Relaxed structures from a DFT study of CH3CH2OH adsorbed on Cu(111)

They can include metastable forms and reference structures, such as a clean host or a free molecule. Learned potentials proposed many of the starting structures, and made any amorphous part.

A slab (C2Cu64H6O), relaxed in rev-vdW-DF2 with the first 32 atoms held:
73
Lattice="10.2041 0 0 -5.102 8.837 0 0 0 25" pbc="T T F"
Cu 1.276 0.736 6
Cu 3.826 0.736 6
Cu 6.378 0.736 6
Cu 8.929 0.736 6
Cu 0 2.946 6
Cu 2.551 2.946 6
Cu 5.102 2.946 6
Cu 7.653 2.946 6
Cu -1.276 5.155 6
Cu 1.275 5.155 6
Cu 3.826 5.155 6
Cu 6.378 5.155 6
Cu -2.551 7.364 6
Cu 0 7.364 6
Cu 2.551 7.364 6
Cu 5.102 7.364 6
Cu 0 0 8.083
Cu 2.551 0 8.083
Cu 5.102 0 8.083
Cu 7.653 0 8.083
Cu -1.276 2.209 8.083
Cu 1.275 2.209 8.083
Cu 3.826 2.209 8.083
Cu 6.378 2.209 8.083
Cu -2.551 4.418 8.083
Cu 0 4.418 8.083
Cu 2.551 4.418 8.083
Cu 5.102 4.418 8.083
Cu -3.827 6.628 8.083
Cu -1.276 6.628 8.083
Cu 1.276 6.628 8.083
Cu 3.826 6.628 8.083
Cu -0.037 1.492 10.138
Cu 2.519 1.493 10.144
Cu 5.071 1.492 10.146
Cu 7.62 1.491 10.148
Cu -1.309 3.7 10.143
Cu 1.242 3.701 10.148
Cu 6.345 3.698 10.143
Cu -0.031 5.911 10.144
Cu 2.519 5.912 10.147
Cu 5.068 5.911 10.143
Cu 1.243 8.121 10.145
Cu 3.792 8.123 10.141
Cu 3.793 3.702 10.151
Cu -2.585 5.926 10.172
Cu -3.847 8.114 10.167
Cu -1.321 8.114 10.175
Cu 1.225 0.781 12.182
Cu 3.792 0.777 12.197
Cu 6.341 0.76 12.21
Cu 8.89 0.76 12.211
Cu -0.04 2.968 12.21
Cu 2.51 2.973 12.213
Cu 5.062 2.969 12.213
Cu 7.614 2.966 12.207
Cu -1.303 5.163 12.19
Cu 1.242 5.176 12.208
Cu 3.785 5.179 12.213
Cu 6.324 5.162 12.187
Cu -0.019 7.385 12.196
Cu 2.514 7.389 12.212
Cu 5.044 7.388 12.189
Cu -2.583 7.382 12.314
O -2.737 7.572 14.551
H -3.51 8.17 14.569
H -1.283 5.336 14.685
H 6.451 5.768 14.893
C -3.014 6.42 15.396
C -1.716 5.688 15.639
H -0.981 6.34 16.13
H -1.893 4.805 16.27
H -3.451 6.78 16.341

A slab (C2Cu64H6O), relaxed in rev-vdW-DF2 with the first 32 atoms held:
73
Lattice="10.2041 0 0 -5.102 8.837 0 0 0 25" pbc="T T F"
Cu 1.276 0.736 6
Cu 3.826 0.736 6
Cu 6.378 0.736 6
Cu 8.929 0.736 6
Cu 0 2.946 6
Cu 2.551 2.946 6
Cu 5.102 2.946 6
Cu 7.653 2.946 6
Cu -1.276 5.155 6
Cu 1.275 5.155 6
Cu 3.826 5.155 6
Cu 6.378 5.155 6
Cu -2.551 7.364 6
Cu 0 7.364 6
Cu 2.551 7.364 6
Cu 5.102 7.364 6
Cu 0 0 8.083
Cu 2.551 0 8.083
Cu 5.102 0 8.083
Cu 7.653 0 8.083
Cu -1.276 2.209 8.083
Cu 1.275 2.209 8.083
Cu 3.826 2.209 8.083
Cu 6.378 2.209 8.083
Cu -2.551 4.418 8.083
Cu 0 4.418 8.083
Cu 2.551 4.418 8.083
Cu 5.102 4.418 8.083
Cu -3.827 6.628 8.083
Cu -1.276 6.628 8.083
Cu 1.276 6.628 8.083
Cu 3.826 6.628 8.083
Cu -0.034 1.494 10.143
Cu 7.621 1.493 10.143
Cu -1.308 3.702 10.147
Cu 1.239 3.702 10.141
Cu 3.793 3.703 10.144
Cu 6.348 3.701 10.143
Cu -2.582 5.91 10.145
Cu -0.034 5.907 10.14
Cu 2.517 5.911 10.149
Cu -3.86 8.12 10.148
Cu 1.245 8.118 10.141
Cu 3.793 8.12 10.149
Cu 2.531 1.484 10.173
Cu 5.057 1.485 10.169
Cu 5.069 5.911 10.15
Cu -1.309 8.134 10.172
Cu 1.215 0.76 12.194
Cu 6.358 0.754 12.191
Cu 8.888 0.761 12.213
Cu -0.042 2.97 12.209
Cu 2.501 2.989 12.189
Cu 5.069 2.986 12.186
Cu 7.616 2.969 12.207
Cu -1.314 5.176 12.21
Cu 1.235 5.177 12.213
Cu 3.785 5.182 12.212
Cu 6.339 5.178 12.211
Cu -2.6 7.373 12.196
Cu -0.023 7.369 12.186
Cu 2.513 7.386 12.215
Cu 5.058 7.386 12.212
Cu 3.789 0.765 12.311
O 3.764 0.598 14.511
H 4.567 0.122 14.796
H 5.084 2.996 14.766
H 2.69 2.264 14.945
C 3.49 1.686 15.432
C 4.707 2.544 15.7
H 5.522 1.957 16.152
H 3.085 1.255 16.364
H 4.451 3.36 16.393

A slab (C2Cu64H6O), relaxed in rev-vdW-DF2 with the first 32 atoms held:
73
Lattice="10.2041 0 0 -5.102 8.837 0 0 0 25" pbc="T T F"
Cu 1.276 0.736 6
Cu 3.826 0.736 6
Cu 6.378 0.736 6
Cu 8.929 0.736 6
Cu 0 2.946 6
Cu 2.551 2.946 6
Cu 5.102 2.946 6
Cu 7.653 2.946 6
Cu -1.276 5.155 6
Cu 1.275 5.155 6
Cu 3.826 5.155 6
Cu 6.378 5.155 6
Cu -2.551 7.364 6
Cu 0 7.364 6
Cu 2.551 7.364 6
Cu 5.102 7.364 6
Cu 0 0 8.083
Cu 2.551 0 8.083
Cu 5.102 0 8.083
Cu 7.653 0 8.083
Cu -1.276 2.209 8.083
Cu 1.275 2.209 8.083
Cu 3.826 2.209 8.083
Cu 6.378 2.209 8.083
Cu -2.551 4.418 8.083
Cu 0 4.418 8.083
Cu 2.551 4.418 8.083
Cu 5.102 4.418 8.083
Cu -3.827 6.628 8.083
Cu -1.276 6.628 8.083
Cu 1.276 6.628 8.083
Cu 3.826 6.628 8.083
Cu -0.032 1.492 10.148
Cu 2.515 1.492 10.141
Cu 5.068 1.493 10.145
Cu 7.623 1.492 10.143
Cu -1.307 3.701 10.146
Cu 1.242 3.699 10.143
Cu 3.792 3.701 10.148
Cu -2.584 5.91 10.146
Cu 2.52 5.908 10.142
Cu 5.069 5.911 10.149
Cu -3.862 8.123 10.14
Cu 3.796 8.121 10.141
Cu 6.344 3.702 10.15
Cu -0.034 5.924 10.174
Cu -1.297 8.113 10.17
Cu 1.229 8.112 10.171
Cu 1.235 0.76 12.212
Cu 3.776 0.777 12.192
Cu 6.345 0.776 12.188
Cu 8.892 0.759 12.207
Cu -0.038 2.967 12.209
Cu 2.511 2.967 12.213
Cu 5.061 2.972 12.212
Cu 7.614 2.969 12.211
Cu -1.326 5.165 12.197
Cu 1.251 5.162 12.192
Cu 3.791 5.175 12.212
Cu 6.334 5.177 12.213
Cu -2.615 7.387 12.187
Cu 2.534 7.382 12.186
Cu 5.062 7.388 12.213
Cu -0.035 7.391 12.311
O -0.184 7.317 14.512
H 6.574 0.658 14.77
H -0.941 7.864 14.794
H 1.775 7.01 14.943
C 0.922 7.506 15.432
C 6.317 0.129 15.703
H 5.451 0.635 16.16
H 7.169 0.223 16.393
H 0.694 6.96 16.363

A slab (C2Cu64H6O), relaxed in rev-vdW-DF2 with the first 32 atoms held:
73
Lattice="10.2041 0 0 -5.102 8.837 0 0 0 25" pbc="T T F"
Cu 1.276 0.736 6
Cu 3.826 0.736 6
Cu 6.378 0.736 6
Cu 8.929 0.736 6
Cu 0 2.946 6
Cu 2.551 2.946 6
Cu 5.102 2.946 6
Cu 7.653 2.946 6
Cu -1.276 5.155 6
Cu 1.275 5.155 6
Cu 3.826 5.155 6
Cu 6.378 5.155 6
Cu -2.551 7.364 6
Cu 0 7.364 6
Cu 2.551 7.364 6
Cu 5.102 7.364 6
Cu 0 0 8.083
Cu 2.551 0 8.083
Cu 5.102 0 8.083
Cu 7.653 0 8.083
Cu -1.276 2.209 8.083
Cu 1.275 2.209 8.083
Cu 3.826 2.209 8.083
Cu 6.378 2.209 8.083
Cu -2.551 4.418 8.083
Cu 0 4.418 8.083
Cu 2.551 4.418 8.083
Cu 5.102 4.418 8.083
Cu -3.827 6.628 8.083
Cu -1.276 6.628 8.083
Cu 1.276 6.628 8.083
Cu 3.826 6.628 8.083
Cu 5.07 1.494 10.143
Cu 7.618 1.494 10.143
Cu -1.313 3.702 10.14
Cu 1.242 3.703 10.144
Cu 3.796 3.701 10.143
Cu 6.345 3.702 10.147
Cu -2.585 5.908 10.141
Cu -0.035 5.911 10.149
Cu 2.518 5.911 10.15
Cu 5.071 5.91 10.145
Cu -1.306 8.119 10.141
Cu 1.242 8.121 10.149
Cu 3.793 8.12 10.148
Cu -0.021 1.484 10.173
Cu 2.505 1.485 10.17
Cu -3.861 8.134 10.172
Cu 3.806 0.754 12.192
Cu 6.336 0.761 12.213
Cu 8.867 0.76 12.193
Cu -0.052 2.989 12.188
Cu 2.517 2.985 12.187
Cu 5.064 2.969 12.207
Cu 7.61 2.971 12.209
Cu -1.317 5.178 12.213
Cu 1.233 5.182 12.211
Cu 3.787 5.178 12.211
Cu 6.339 5.176 12.21
Cu -2.574 7.37 12.186
Cu -0.038 7.386 12.215
Cu 2.507 7.387 12.213
Cu 5.053 7.373 12.196
Cu 1.237 0.765 12.311
O 1.211 0.604 14.512
H 2.031 0.16 14.802
H 2.44 3.051 14.765
H 0.074 2.231 14.935
C 0.893 1.684 15.429
C 2.076 2.589 15.698
H 2.91 2.034 16.157
H 0.5 1.242 16.36
H 1.786 3.397 16.387

A slab (C2Cu64H6O), relaxed in rev-vdW-DF2 with the first 32 atoms held:
73
Lattice="10.2041 0 0 -5.102 8.837 0 0 0 25" pbc="T T F"
Cu 1.276 0.736 6
Cu 3.826 0.736 6
Cu 6.378 0.736 6
Cu 8.929 0.736 6
Cu 0 2.946 6
Cu 2.551 2.946 6
Cu 5.102 2.946 6
Cu 7.653 2.946 6
Cu -1.276 5.155 6
Cu 1.275 5.155 6
Cu 3.826 5.155 6
Cu 6.378 5.155 6
Cu -2.551 7.364 6
Cu 0 7.364 6
Cu 2.551 7.364 6
Cu 5.102 7.364 6
Cu 0 0 8.083
Cu 2.551 0 8.083
Cu 5.102 0 8.083
Cu 7.653 0 8.083
Cu -1.276 2.209 8.083
Cu 1.275 2.209 8.083
Cu 3.826 2.209 8.083
Cu 6.378 2.209 8.083
Cu -2.551 4.418 8.083
Cu 0 4.418 8.083
Cu 2.551 4.418 8.083
Cu 5.102 4.418 8.083
Cu -3.827 6.628 8.083
Cu -1.276 6.628 8.083
Cu 1.276 6.628 8.083
Cu 3.826 6.628 8.083
Cu 2.519 1.493 10.142
Cu 5.066 1.495 10.139
Cu -1.31 3.702 10.143
Cu 1.246 3.702 10.142
Cu 3.794 3.701 10.148
Cu 6.341 3.701 10.141
Cu -2.585 5.91 10.149
Cu 2.519 5.909 10.146
Cu 5.068 5.91 10.145
Cu -3.858 8.118 10.144
Cu -1.309 8.12 10.149
Cu 1.242 8.118 10.145
Cu -0.047 1.485 10.172
Cu 7.631 1.485 10.167
Cu -0.034 5.91 10.151
Cu 3.792 8.134 10.175
Cu 1.256 0.756 12.19
Cu 3.786 0.761 12.213
Cu 6.312 0.758 12.183
Cu -0.032 2.989 12.185
Cu 2.514 2.969 12.208
Cu 5.062 2.968 12.211
Cu 7.603 2.986 12.189
Cu -1.317 5.18 12.214
Cu 1.236 5.178 12.213
Cu 3.788 5.176 12.209
Cu 6.337 5.176 12.213
Cu -2.587 7.385 12.212
Cu -0.045 7.386 12.213
Cu 2.498 7.374 12.196
Cu 5.076 7.372 12.198
Cu 8.894 0.757 12.308
O 8.708 0.787 14.513
H 7.836 1.214 14.633
H -0.375 2.511 14.926
H 0.419 0.935 15.167
C -0.518 1.489 15.323
C 9.278 1.51 16.78
H 8.337 2.065 16.919
H 9.143 0.49 17.165
H -0.153 2.012 17.38
